Relaxed structures from a DFT study of Pt on Mo's site in free-standing monolayer 2H-MoTe2

They can include metastable forms and reference structures, such as a clean host or a free molecule. Learned potentials proposed many of the starting structures, and made any amorphous part.

A slab (Mo35PtTe72, charge +2, net moment 2 μB), relaxed in r2SCAN+rVV10:
108
Lattice="21.2375 0 0 -10.6187 18.3922 0 0 0 20" pbc="T T F"
Te 3.589 2.06 8.18
Te 7.1 2.051 8.209
Te 10.618 2.056 8.191
Te 14.136 2.052 8.209
Te 17.648 2.06 8.18
Te -1.77 5.118 8.153
Te 1.768 5.117 8.153
Te 5.316 5.128 8.207
Te 8.852 5.121 8.202
Te 12.383 5.122 8.203
Te 15.919 5.128 8.207
Te -3.547 8.171 8.205
Te -0.001 8.152 8.226
Te 3.545 8.171 8.204
Te 7.086 8.183 8.194
Te 10.618 8.185 8.202
Te 14.15 8.183 8.194
Te -5.31 11.234 8.203
Te -1.768 11.231 8.198
Te 1.766 11.231 8.198
Te 5.308 11.234 8.203
Te 8.849 11.247 8.205
Te 12.387 11.247 8.205
Te -7.05 14.293 8.182
Te -3.529 14.298 8.215
Te -0.001 14.296 8.197
Te 3.528 14.298 8.215
Te 7.048 14.293 8.182
Te 10.618 14.319 8.2
Te -5.241 17.351 8.154
Te -1.754 17.374 8.202
Te 1.752 17.374 8.202
Te 5.239 17.351 8.154
Te -8.734 17.374 8.265
Te 8.733 17.373 8.263
Te 0 1.96 8.385
Mo 3.726 0.044 10
Mo 10.618 0.021 10
Mo 17.511 0.042 10
Mo 5.326 3.08 10
Mo 8.864 3.074 10
Mo 12.372 3.074 10
Mo 15.911 3.081 10
Mo 1.884 3.153 10
Mo 19.354 3.155 10
Mo -3.516 6.12 10
Mo -0.001 6.06 10
Mo 3.514 6.12 10
Mo 7.084 6.15 10
Mo 10.618 6.145 10
Mo 14.152 6.15 10
Mo -1.783 9.193 10
Mo 1.782 9.193 10
Mo 5.321 9.191 10
Mo 8.846 9.205 10
Mo 12.389 9.205 10
Mo 15.914 9.191 10
Mo -3.537 12.246 10
Mo 3.535 12.247 10
Mo -7.077 12.275 10
Mo -0.001 12.254 10
Mo 7.075 12.274 10
Mo 10.617 12.278 10
Mo -8.801 15.288 10
Mo -5.314 15.346 10
Mo -1.755 15.33 10
Mo 1.754 15.33 10
Mo 5.312 15.345 10
Mo 8.8 15.288 10
Pt 10.616 18.12 10.001
Mo -3.533 18.381 10
Mo 3.532 18.382 10
Te -0.001 1.96 11.616
Te -8.734 17.374 11.736
Te 8.731 17.373 11.737
Te 3.59 2.061 11.82
Te 7.1 2.052 11.791
Te 10.618 2.056 11.808
Te 14.136 2.052 11.791
Te 17.647 2.06 11.819
Te -1.77 5.118 11.847
Te 1.768 5.118 11.847
Te 5.317 5.128 11.792
Te 8.852 5.121 11.797
Te 12.383 5.122 11.797
Te 15.919 5.128 11.792
Te -3.547 8.171 11.795
Te -0.001 8.153 11.773
Te 3.545 8.171 11.795
Te 7.086 8.183 11.805
Te 10.618 8.185 11.798
Te 14.15 8.183 11.805
Te -5.31 11.234 11.796
Te -1.768 11.231 11.802
Te 1.766 11.231 11.801
Te 5.308 11.234 11.796
Te 8.849 11.247 11.795
Te 12.386 11.247 11.794
Te -7.05 14.293 11.818
Te -3.529 14.298 11.784
Te -0.001 14.296 11.802
Te 3.528 14.298 11.785
Te 7.049 14.294 11.817
Te 10.618 14.319 11.799
Te -5.241 17.351 11.846
Te -1.753 17.374 11.798
Te 1.752 17.374 11.797
Te 5.239 17.351 11.845

A slab (Mo35PtTe72, charge +2), relaxed in r2SCAN+rVV10:
108
Lattice="21.2375 0 0 -10.6187 18.3922 0 0 0 20" pbc="T T F"
Te 7.12 2.047 8.219
Te 10.632 2.05 8.199
Te 14.152 2.045 8.193
Te 17.693 2.035 8.196
Te 3.637 2.1 8.152
Te -1.751 5.094 8.167
Te 1.79 5.125 8.164
Te 5.332 5.143 8.219
Te 8.866 5.119 8.194
Te 12.396 5.113 8.206
Te 15.932 5.101 8.214
Te -3.545 8.159 8.213
Te 0.001 8.153 8.229
Te 3.545 8.183 8.192
Te 7.09 8.183 8.199
Te 10.626 8.179 8.207
Te 14.156 8.173 8.189
Te -5.327 11.244 8.213
Te -1.783 11.233 8.195
Te 1.755 11.233 8.203
Te 5.297 11.227 8.206
Te 8.846 11.233 8.192
Te 12.383 11.247 8.213
Te -7.084 14.329 8.167
Te -3.558 14.318 8.229
Te -0.014 14.297 8.203
Te 3.509 14.288 8.197
Te 7.025 14.261 8.191
Te 10.608 14.305 8.195
Te 5.244 17.346 8.192
Te 8.701 17.284 8.179
Te -5.285 17.381 8.164
Te -1.76 17.372 8.192
Te 1.752 17.368 8.206
Te 0.084 1.996 8.352
Te -8.849 17.467 8.351
Mo 10.612 0.007 10
Mo 14.145 0.01 10
Mo 3.699 0.131 10
Mo 15.923 3.041 10
Mo 1.962 3.139 10
Mo 5.342 3.085 10
Mo 8.885 3.086 10
Mo 12.404 3.062 10.001
Mo 19.431 3.1 10
Mo -3.504 6.092 10
Mo 0.003 6.062 10
Mo 10.625 6.134 10.001
Mo 14.166 6.144 10.001
Mo 3.522 6.159 10
Mo 7.114 6.152 10
Mo -1.783 9.198 10.001
Mo 1.789 9.193 10
Mo 5.311 9.187 10
Mo 8.853 9.211 10
Mo 12.403 9.196 10
Mo 15.905 9.183 10.001
Mo 7.08 12.245 10
Mo -7.096 12.312 10
Mo -3.546 12.251 10.001
Mo -0.019 12.251 10.001
Mo 3.526 12.257 10
Mo 10.594 12.269 10
Mo -1.764 15.346 10
Mo 1.758 15.319 10
Mo 5.278 15.309 10
Mo 8.791 15.284 10
Mo 12.398 15.277 10
Mo -5.368 15.365 10
Pt 10.342 18.231 9.999
Mo -3.524 18.365 10
Mo 7.014 18.364 10
Te 0.084 1.995 11.648
Te -8.849 17.467 11.649
Te 7.12 2.047 11.782
Te 10.632 2.05 11.802
Te 14.152 2.045 11.808
Te 17.693 2.034 11.805
Te 3.637 2.1 11.848
Te -1.751 5.094 11.834
Te 1.79 5.125 11.837
Te 5.332 5.143 11.782
Te 8.866 5.119 11.807
Te 12.396 5.113 11.795
Te 15.932 5.101 11.787
Te -3.545 8.158 11.788
Te 0.001 8.153 11.772
Te 3.545 8.182 11.809
Te 7.09 8.183 11.802
Te 10.626 8.179 11.794
Te 14.156 8.173 11.813
Te -5.327 11.244 11.788
Te -1.783 11.233 11.807
Te 1.755 11.233 11.798
Te 5.298 11.227 11.795
Te 8.847 11.233 11.808
Te 12.382 11.248 11.787
Te -7.084 14.329 11.834
Te -3.558 14.318 11.772
Te -0.014 14.297 11.798
Te 3.509 14.288 11.804
Te 7.025 14.261 11.809
Te 10.608 14.305 11.805
Te 5.244 17.346 11.809
Te 8.701 17.285 11.82
Te -5.285 17.381 11.837
Te -1.76 17.372 11.809
Te 1.752 17.368 11.795

A slab (Mo35PtTe72, charge +2, net moment 4 μB), relaxed in r2SCAN+rVV10:
108
Lattice="21.2375 0 0 -10.6187 18.3922 0 0 0 20" pbc="T T F"
Te -1.767 5.187 8.11
Te 5.243 17.327 8.11
Te 3.549 2.044 8.195
Te 7.084 2.046 8.202
Te 10.619 2.046 8.198
Te 14.158 2.03 8.207
Te 17.706 2.037 8.244
Te 5.307 5.114 8.214
Te 8.85 5.107 8.2
Te 12.39 5.105 8.206
Te 15.938 5.114 8.208
Te 1.762 5.151 8.165
Te -3.55 8.185 8.206
Te 0.003 8.188 8.221
Te 3.544 8.181 8.198
Te 7.079 8.172 8.196
Te 10.618 8.17 8.2
Te 14.154 8.169 8.197
Te -5.306 11.234 8.199
Te -1.771 11.243 8.196
Te 1.762 11.243 8.194
Te 5.304 11.23 8.197
Te 8.841 11.235 8.214
Te 12.387 11.23 8.202
Te -7.043 14.273 8.182
Te -3.53 14.297 8.204
Te -0.004 14.302 8.196
Te 3.529 14.293 8.221
Te 7.038 14.287 8.165
Te 10.622 14.292 8.195
Te -8.76 17.315 8.223
Te -5.266 17.352 8.184
Te -1.765 17.368 8.199
Te 1.756 17.371 8.206
Te -0.027 2.063 8.343
Te 8.82 17.381 8.345
Mo 10.607 0.008 10
Mo 5.311 3.058 10
Mo 8.851 3.064 10
Mo 12.388 3.056 10
Mo 15.907 3.076 10
Mo 1.848 3.175 10
Mo -1.824 3.294 10
Mo -3.499 6.132 10
Mo -0.021 6.114 10
Mo 3.515 6.143 10
Mo 7.088 6.139 10
Mo 10.615 6.131 10
Mo 14.163 6.133 10
Mo -1.782 9.209 10
Mo 1.788 9.212 10
Mo 5.312 9.193 10
Mo 8.844 9.18 10
Mo 12.389 9.19 10
Mo 15.913 9.199 10
Mo 3.534 12.234 10
Mo -7.074 12.251 10
Mo -3.537 12.256 10
Mo -0.005 12.262 10
Mo 7.055 12.272 10
Mo 10.623 12.259 10
Mo -8.802 15.244 10
Mo 8.792 15.201 10
Mo -5.304 15.321 10
Mo -1.766 15.324 10
Mo 1.752 15.327 10
Mo 5.313 15.35 10
Pt -10.465 18.306 10
Mo 6.854 18.322 10
Mo -6.99 18.389 10
Mo -3.529 18.39 10
Mo 3.558 18.355 10
Te -0.026 2.063 11.657
Te 8.82 17.381 11.656
Te 3.549 2.044 11.806
Te 7.084 2.046 11.798
Te 10.619 2.046 11.802
Te 14.158 2.03 11.793
Te 17.706 2.037 11.756
Te 5.307 5.114 11.785
Te 8.85 5.107 11.8
Te 12.39 5.105 11.794
Te 15.938 5.114 11.792
Te 1.762 5.151 11.835
Te -3.55 8.185 11.794
Te 0.003 8.188 11.779
Te 3.544 8.181 11.802
Te 7.079 8.172 11.804
Te 10.618 8.17 11.8
Te 14.154 8.169 11.803
Te -5.306 11.233 11.801
Te -1.771 11.242 11.804
Te 1.762 11.243 11.806
Te 5.304 11.229 11.803
Te 8.841 11.234 11.786
Te 12.387 11.23 11.798
Te -7.043 14.272 11.818
Te -3.53 14.297 11.796
Te -0.004 14.302 11.804
Te 3.529 14.293 11.779
Te 7.038 14.287 11.835
Te 10.622 14.292 11.806
Te -8.76 17.315 11.777
Te -5.266 17.352 11.816
Te -1.765 17.368 11.801
Te 1.755 17.371 11.794
Te -1.767 5.187 11.89
Te 5.243 17.327 11.89

A slab (Mo35PtTe72, net moment 2 μB), relaxed in r2SCAN+rVV10:
108
Lattice="21.2375 0 0 -10.6187 18.3922 0 0 0 20" pbc="T T F"
Te -1.753 5.175 8.113
Te 1.768 5.161 8.148
Te -5.221 17.34 8.138
Te 5.198 17.315 8.113
Te 7.102 2.04 8.215
Te 10.626 2.048 8.197
Te 14.158 2.032 8.207
Te 3.576 2.061 8.212
Te 5.311 5.126 8.217
Te 8.855 5.114 8.206
Te 12.4 5.109 8.214
Te 15.945 5.109 8.212
Te -3.545 8.179 8.214
Te 0.004 8.184 8.224
Te 3.548 8.188 8.202
Te 7.088 8.182 8.201
Te 10.623 8.179 8.206
Te 14.158 8.176 8.197
Te -5.309 11.239 8.203
Te -1.77 11.239 8.195
Te 1.761 11.24 8.197
Te 5.303 11.234 8.202
Te 8.847 11.248 8.209
Te 12.389 11.247 8.213
Te -7.05 14.302 8.188
Te -3.527 14.295 8.218
Te -0.006 14.293 8.196
Te 3.511 14.284 8.211
Te 7.03 14.287 8.19
Te 10.617 14.32 8.204
Te -1.748 17.365 8.199
Te 1.746 17.363 8.209
Te 17.72 2.023 8.262
Te -8.736 17.392 8.277
Te 8.722 17.363 8.274
Te 0.011 1.974 8.412
Mo 10.614 0.009 10
Mo 5.34 3.078 10
Mo 8.872 3.068 10
Mo 12.391 3.053 10
Mo 15.907 3.069 10
Mo 1.868 3.221 9.999
Mo -1.797 3.29 10
Mo -3.494 6.124 10
Mo -0.006 6.111 9.999
Mo 7.09 6.148 10
Mo 10.624 6.136 10
Mo 14.175 6.145 10
Mo 3.511 6.155 9.999
Mo -1.778 9.213 10
Mo 1.786 9.213 10
Mo 5.318 9.199 10
Mo 8.853 9.204 10
Mo 12.396 9.197 10
Mo 15.913 9.201 10
Mo -3.534 12.245 10
Mo 3.528 12.243 10
Mo -7.067 12.276 10
Mo -0.007 12.258 10
Mo 7.062 12.262 10
Mo 10.616 12.277 10
Mo -8.803 15.281 10
Mo -5.301 15.344 10
Mo -1.75 15.326 10
Mo 1.745 15.314 10
Mo 5.27 15.336 10
Mo 8.789 15.26 10
Pt 10.604 18.102 10
Mo 6.819 18.287 10
Mo -6.844 18.388 10
Mo -3.516 18.359 10
Mo 3.532 18.361 10
Te 0.011 1.975 11.587
Te 17.72 2.023 11.738
Te -8.735 17.392 11.722
Te 8.722 17.363 11.726
Te 7.102 2.04 11.785
Te 10.626 2.048 11.803
Te 14.157 2.032 11.793
Te 3.576 2.062 11.787
Te 5.311 5.126 11.782
Te 8.855 5.114 11.793
Te 12.4 5.109 11.786
Te 15.945 5.109 11.788
Te -3.545 8.18 11.786
Te 0.004 8.184 11.775
Te 3.548 8.188 11.797
Te 7.088 8.182 11.798
Te 10.623 8.179 11.793
Te 14.158 8.176 11.803
Te -5.309 11.239 11.797
Te -1.77 11.239 11.804
Te 1.761 11.24 11.802
Te 5.303 11.233 11.798
Te 8.848 11.248 11.791
Te 12.389 11.247 11.787
Te -7.05 14.302 11.811
Te -3.527 14.295 11.782
Te -0.006 14.293 11.804
Te 3.511 14.284 11.789
Te 7.03 14.287 11.809
Te 10.617 14.32 11.795
Te -1.748 17.365 11.801
Te 1.746 17.363 11.791
Te -1.752 5.175 11.886
Te 1.768 5.161 11.85
Te -5.221 17.34 11.862
Te 5.198 17.315 11.887

A slab (Mo35PtTe72), relaxed in r2SCAN+rVV10:
108
Lattice="21.2375 0 0 -10.6187 18.3922 0 0 0 20" pbc="T T F"
Te 7.1 2.046 8.221
Te 14.133 2.046 8.221
Te 3.605 2.075 8.171
Te 10.617 2.052 8.201
Te 17.628 2.075 8.171
Te -1.771 5.093 8.173
Te 1.767 5.093 8.173
Te 5.312 5.138 8.218
Te 8.851 5.124 8.204
Te 12.383 5.124 8.204
Te 15.921 5.138 8.218
Te -0.002 8.145 8.233
Te -3.541 8.177 8.201
Te 3.537 8.177 8.201
Te 7.082 8.191 8.202
Te 10.617 8.193 8.209
Te 14.152 8.191 8.202
Te -5.304 11.238 8.206
Te -1.766 11.231 8.199
Te 1.762 11.231 8.199
Te 5.301 11.238 8.206
Te 8.847 11.261 8.21
Te 12.387 11.261 8.21
Te -7.044 14.296 8.178
Te -3.528 14.301 8.22
Te -0.002 14.292 8.199
Te 3.524 14.301 8.22
Te 7.041 14.297 8.178
Te 10.617 14.343 8.216
Te -5.232 17.355 8.158
Te -1.747 17.366 8.196
Te 1.743 17.366 8.196
Te 5.228 17.355 8.157
Te -8.7 17.389 8.272
Te 8.696 17.39 8.272
Te -0.002 1.863 8.44
Mo 10.617 0.004 10
Mo 3.768 0.088 10
Mo 17.465 0.088 10
Mo 1.905 3.107 10
Mo 5.322 3.086 10
Mo 8.865 3.081 10
Mo 12.369 3.081 10
Mo 15.911 3.086 10
Mo 19.33 3.108 10
Mo -3.511 6.146 10
Mo -0.002 6.058 10
Mo 3.507 6.146 10
Mo 10.617 6.146 10
Mo 7.091 6.157 10
Mo 14.143 6.157 10
Mo -5.311 9.197 10
Mo -1.785 9.198 10
Mo 1.781 9.198 10
Mo 5.308 9.197 10
Mo 8.844 9.218 10
Mo 12.39 9.218 10
Mo -3.531 12.248 10
Mo 3.527 12.248 10
Mo -7.067 12.28 10
Mo -0.002 12.253 10
Mo 7.064 12.28 10
Mo 10.617 12.289 10
Mo -8.771 15.292 10
Mo -5.313 15.341 10
Mo -1.749 15.331 10
Mo 1.745 15.331 10
Mo 5.309 15.341 10
Mo 8.768 15.294 10
Pt 10.617 17.968 10
Mo -3.508 18.358 10
Mo 3.505 18.358 10
Te -0.002 1.863 11.56
Te -8.7 17.389 11.728
Te 8.696 17.39 11.728
Te 7.1 2.046 11.779
Te 14.134 2.046 11.779
Te 3.605 2.075 11.829
Te 10.617 2.052 11.799
Te 17.629 2.075 11.829
Te -1.771 5.093 11.827
Te 1.767 5.093 11.827
Te 5.312 5.138 11.782
Te 8.851 5.124 11.796
Te 12.383 5.124 11.796
Te 15.922 5.138 11.782
Te -0.002 8.144 11.767
Te -3.54 8.177 11.799
Te 3.537 8.177 11.799
Te 7.082 8.191 11.799
Te 10.617 8.193 11.791
Te 14.152 8.191 11.799
Te -5.304 11.238 11.794
Te -1.766 11.231 11.801
Te 1.762 11.231 11.801
Te 5.301 11.238 11.794
Te 8.847 11.262 11.79
Te 12.387 11.261 11.79
Te -7.044 14.296 11.822
Te -3.528 14.301 11.78
Te -0.002 14.292 11.801
Te 3.524 14.301 11.78
Te 7.041 14.297 11.821
Te 10.617 14.343 11.784
Te -5.232 17.355 11.842
Te -1.747 17.366 11.804
Te 1.743 17.366 11.804
Te 5.228 17.355 11.843

A slab (Mo35PtTe72, net moment 2 μB), relaxed in r2SCAN+rVV10:
108
Lattice="21.2375 0 0 -10.6187 18.3922 0 0 0 20" pbc="T T F"
Te -0.054 2.279 7.993
Te -8.673 17.206 7.993
Te 7.106 2.042 8.107
Te 10.636 2.044 8.142
Te 3.56 2.055 8.057
Te 5.321 5.134 8.107
Te 8.86 5.115 8.136
Te -1.803 5.206 8.064
Te 1.788 5.207 8.052
Te -3.553 8.193 8.141
Te 0.001 8.212 8.131
Te 3.554 8.211 8.123
Te 7.088 8.189 8.142
Te 14.151 8.17 8.147
Te -5.3 11.218 8.141
Te -1.759 11.246 8.131
Te 1.78 11.261 8.144
Te -7.011 14.228 8.064
Te -3.506 14.287 8.131
Te 0.023 14.303 8.144
Te -5.215 17.337 8.051
Te -1.731 17.365 8.123
Te 14.159 2.028 8.174
Te 17.676 1.982 8.196
Te 12.392 5.105 8.157
Te 15.922 5.097 8.167
Te 10.617 8.179 8.157
Te 8.836 11.248 8.174
Te 12.375 11.24 8.167
Te 5.312 11.256 8.16
Te 3.56 14.317 8.196
Te 7.076 14.332 8.206
Te 10.555 14.317 8.196
Te 1.785 17.365 8.16
Te 5.331 17.355 8.207
Te 9.044 17.483 8.569
Pt 0.616 0.356 9.617
Mo 1.764 3.168 9.814
Mo -6.993 18.336 9.814
Mo 10.621 0.002 9.94
Mo 5.315 3.069 9.869
Mo 8.853 3.064 9.922
Mo -1.857 3.22 9.887
Mo -0.001 6.139 9.893
Mo 7.08 6.134 9.922
Mo 10.618 6.131 9.944
Mo 14.156 6.139 9.95
Mo -3.528 6.153 9.935
Mo 3.536 6.153 9.899
Mo -1.776 9.214 9.93
Mo 1.781 9.211 9.927
Mo 5.312 9.198 9.94
Mo 12.395 9.19 9.95
Mo 15.919 9.191 9.944
Mo -3.528 12.247 9.93
Mo -7.054 12.261 9.935
Mo -0.001 12.261 9.941
Mo -8.758 15.174 9.887
Mo -5.303 15.322 9.893
Mo -1.751 15.329 9.926
Mo -3.522 18.378 9.899
Mo 12.387 3.063 9.954
Mo 15.919 3.06 9.971
Mo 8.846 9.196 9.954
Mo 3.536 12.254 9.962
Mo 7.059 12.257 9.977
Mo 10.609 12.256 9.971
Mo 1.761 15.327 9.962
Mo 5.313 15.329 10.024
Mo 3.526 18.377 9.977
Mo 8.781 15.231 10.097
Mo 6.963 18.382 10.097
Te -0.051 2.032 11.521
Te -8.885 17.331 11.521
Te 3.506 2.024 11.602
Te 7.058 2.041 11.688
Te 10.604 2.046 11.735
Te 1.771 5.112 11.687
Te 5.297 5.092 11.688
Te 8.838 5.103 11.723
Te 12.385 5.111 11.743
Te 15.933 5.126 11.738
Te -1.754 5.171 11.744
Te -3.538 8.188 11.734
Te 0.006 8.176 11.701
Te 3.538 8.167 11.721
Te 7.074 8.16 11.735
Te 10.619 8.17 11.743
Te -5.297 11.234 11.734
Te -1.768 11.241 11.738
Te 1.759 11.231 11.742
Te 12.406 11.236 11.738
Te -7.017 14.287 11.744
Te -3.535 14.31 11.701
Te -0.013 14.3 11.743
Te -5.307 17.37 11.687
Te -1.777 17.373 11.721
Te 14.146 2.044 11.761
Te 17.716 2.094 11.777
Te 14.158 8.174 11.75
Te 5.294 11.216 11.758
Te 8.843 11.229 11.761
Te 3.508 14.287 11.77
Te 10.672 14.295 11.777
Te 1.742 17.368 11.758
Te 7.017 14.242 11.86
Te 5.224 17.349 11.86
Te 8.607 17.23 12.007

A slab (Mo35PtTe72, net moment 4 μB), relaxed in r2SCAN+rVV10:
108
Lattice="21.2375 0 0 -10.6187 18.3922 0 0 0 20" pbc="T T F"
Te -1.757 5.196 8.117
Te 1.759 5.196 8.117
Te -5.202 17.315 8.11
Te 5.204 17.315 8.109
Te 7.086 2.033 8.209
Te 10.62 2.046 8.195
Te 14.154 2.033 8.209
Te 5.3 5.113 8.212
Te 8.845 5.106 8.213
Te 12.395 5.106 8.213
Te 15.94 5.113 8.212
Te -3.548 8.187 8.211
Te 0.001 8.201 8.219
Te 3.55 8.187 8.211
Te 7.086 8.175 8.199
Te 10.62 8.175 8.206
Te 14.154 8.175 8.199
Te -5.305 11.234 8.202
Te -1.764 11.243 8.196
Te 1.767 11.243 8.196
Te 5.308 11.235 8.201
Te 8.85 11.244 8.211
Te 12.391 11.244 8.212
Te -7.033 14.29 8.188
Te -3.515 14.285 8.214
Te 0.001 14.295 8.194
Te 3.517 14.285 8.213
Te 7.037 14.291 8.188
Te 10.621 14.321 8.21
Te -1.748 17.365 8.208
Te 1.75 17.365 8.208
Te 3.523 2.032 8.263
Te 17.716 2.032 8.263
Te -8.733 17.375 8.279
Te 8.737 17.377 8.28
Te 0.002 2.01 8.405
Mo 10.62 0.012 10
Mo 5.338 3.075 10
Mo 8.858 3.052 10
Mo 12.382 3.052 10
Mo 15.901 3.074 10
Mo -1.805 3.308 10
Mo 1.808 3.308 10
Mo -3.503 6.137 10
Mo 0.001 6.136 10
Mo 3.505 6.137 10
Mo 7.071 6.143 10
Mo 10.62 6.133 10
Mo 14.169 6.143 10
Mo -1.779 9.219 10
Mo 1.782 9.219 10
Mo 5.328 9.201 10
Mo 8.849 9.196 10
Mo 12.392 9.195 10
Mo 15.912 9.2 10
Mo -3.53 12.241 10
Mo 3.533 12.242 10
Mo -7.062 12.266 10
Mo 0.001 12.262 10
Mo 7.065 12.267 10
Mo 10.62 12.271 10
Mo -8.783 15.266 10
Mo -5.278 15.337 10
Mo -1.746 15.317 10
Mo 1.749 15.316 10
Mo 5.279 15.337 9.999
Mo 8.788 15.267 10
Pt 10.622 18.146 10.001
Mo -6.81 18.294 10.001
Mo 6.812 18.294 10
Mo -3.535 18.359 10
Mo 3.537 18.359 10
Te 0.002 2.01 11.595
Te 3.523 2.032 11.738
Te 17.717 2.032 11.737
Te -8.733 17.375 11.722
Te 8.737 17.377 11.72
Te 7.086 2.033 11.791
Te 10.62 2.046 11.805
Te 14.154 2.033 11.791
Te 5.3 5.113 11.788
Te 8.845 5.106 11.787
Te 12.395 5.106 11.787
Te 15.94 5.112 11.788
Te -3.548 8.186 11.789
Te 0.001 8.201 11.781
Te 3.55 8.187 11.789
Te 7.086 8.175 11.801
Te 10.62 8.175 11.794
Te 14.154 8.175 11.802
Te -5.305 11.234 11.799
Te -1.764 11.243 11.804
Te 1.767 11.243 11.804
Te 5.309 11.235 11.798
Te 8.849 11.244 11.789
Te 12.391 11.244 11.789
Te -7.034 14.29 11.813
Te -3.515 14.285 11.787
Te 0.001 14.294 11.806
Te 3.518 14.285 11.787
Te 7.037 14.291 11.811
Te 10.621 14.321 11.789
Te -1.748 17.365 11.792
Te 1.75 17.364 11.792
Te -1.757 5.196 11.883
Te 1.759 5.196 11.883
Te -5.201 17.315 11.891
Te 5.204 17.315 11.891

A slab (Mo35PtTe72, net moment 2 μB), relaxed in r2SCAN+rVV10:
108
Lattice="21.2375 0 0 -10.6187 18.3922 0 0 0 20" pbc="T T F"
Te -1.756 5.176 8.113
Te -5.226 17.34 8.139
Te 5.194 17.314 8.111
Te 7.098 2.04 8.216
Te 10.622 2.048 8.197
Te 14.154 2.033 8.207
Te 3.572 2.062 8.212
Te 5.307 5.127 8.218
Te 8.851 5.114 8.207
Te 12.397 5.109 8.215
Te 15.941 5.109 8.213
Te 1.765 5.161 8.151
Te -3.549 8.18 8.215
Te 0.001 8.185 8.225
Te 3.544 8.189 8.202
Te 7.084 8.181 8.202
Te 10.62 8.179 8.207
Te 14.154 8.176 8.197
Te -5.313 11.239 8.203
Te -1.773 11.239 8.195
Te 1.757 11.24 8.198
Te 5.299 11.234 8.202
Te 8.844 11.247 8.208
Te 12.386 11.247 8.214
Te -7.054 14.302 8.188
Te -3.531 14.296 8.219
Te -0.01 14.294 8.195
Te 3.507 14.283 8.21
Te 7.027 14.289 8.192
Te 10.614 14.32 8.204
Te -1.752 17.365 8.198
Te 1.742 17.364 8.209
Te 17.717 2.024 8.264
Te -8.739 17.393 8.278
Te 8.719 17.365 8.274
Te 0.008 1.976 8.412
Mo 10.609 0.01 10
Mo 5.335 3.078 10.001
Mo 8.868 3.069 10.001
Mo 12.387 3.052 10
Mo 15.902 3.07 10
Mo 1.865 3.22 10.001
Mo -1.799 3.293 10.001
Mo -3.497 6.125 10.001
Mo -0.01 6.112 10.001
Mo 7.086 6.148 10.001
Mo 10.62 6.136 10
Mo 14.172 6.146 10
Mo 3.508 6.156 10.001
Mo -1.781 9.214 10
Mo 1.783 9.213 10
Mo 5.315 9.199 10
Mo 8.849 9.205 10
Mo 12.393 9.196 10
Mo 15.908 9.201 10
Mo -3.538 12.244 10
Mo 3.524 12.244 10
Mo -7.071 12.277 10
Mo -0.011 12.259 10
Mo 7.059 12.262 9.999
Mo 10.611 12.277 10
Mo -8.807 15.281 10
Mo -5.307 15.344 10
Mo -1.754 15.327 10
Mo 1.742 15.313 9.999
Mo 5.265 15.336 9.999
Mo 8.788 15.263 10
Pt 10.6 18.106 10
Mo 6.814 18.285 10
Mo -6.849 18.39 10.001
Mo -3.519 18.358 10
Mo 3.529 18.361 10
Te 0.007 1.975 11.59
Te 17.717 2.023 11.736
Te -8.739 17.392 11.722
Te 8.719 17.364 11.726
Te 7.098 2.039 11.785
Te 10.622 2.048 11.803
Te 14.154 2.032 11.793
Te 3.573 2.062 11.79
Te 5.307 5.127 11.784
Te 8.852 5.114 11.794
Te 12.397 5.109 11.786
Te 15.941 5.109 11.788
Te -3.549 8.181 11.786
Te 0.001 8.185 11.776
Te 3.544 8.189 11.799
Te 7.084 8.182 11.798
Te 10.62 8.179 11.794
Te 14.154 8.176 11.804
Te -5.313 11.239 11.797
Te -1.773 11.24 11.805
Te 1.757 11.241 11.802
Te 5.3 11.234 11.798
Te 8.844 11.248 11.791
Te 12.386 11.247 11.786
Te -7.055 14.302 11.812
Te -3.531 14.296 11.781
Te -0.009 14.294 11.804
Te 3.508 14.284 11.789
Te 7.027 14.289 11.807
Te 10.613 14.32 11.796
Te -1.751 17.364 11.802
Te 1.743 17.363 11.79
Te -1.756 5.176 11.889
Te 1.765 5.162 11.851
Te -5.226 17.34 11.862
Te 5.193 17.314 11.888
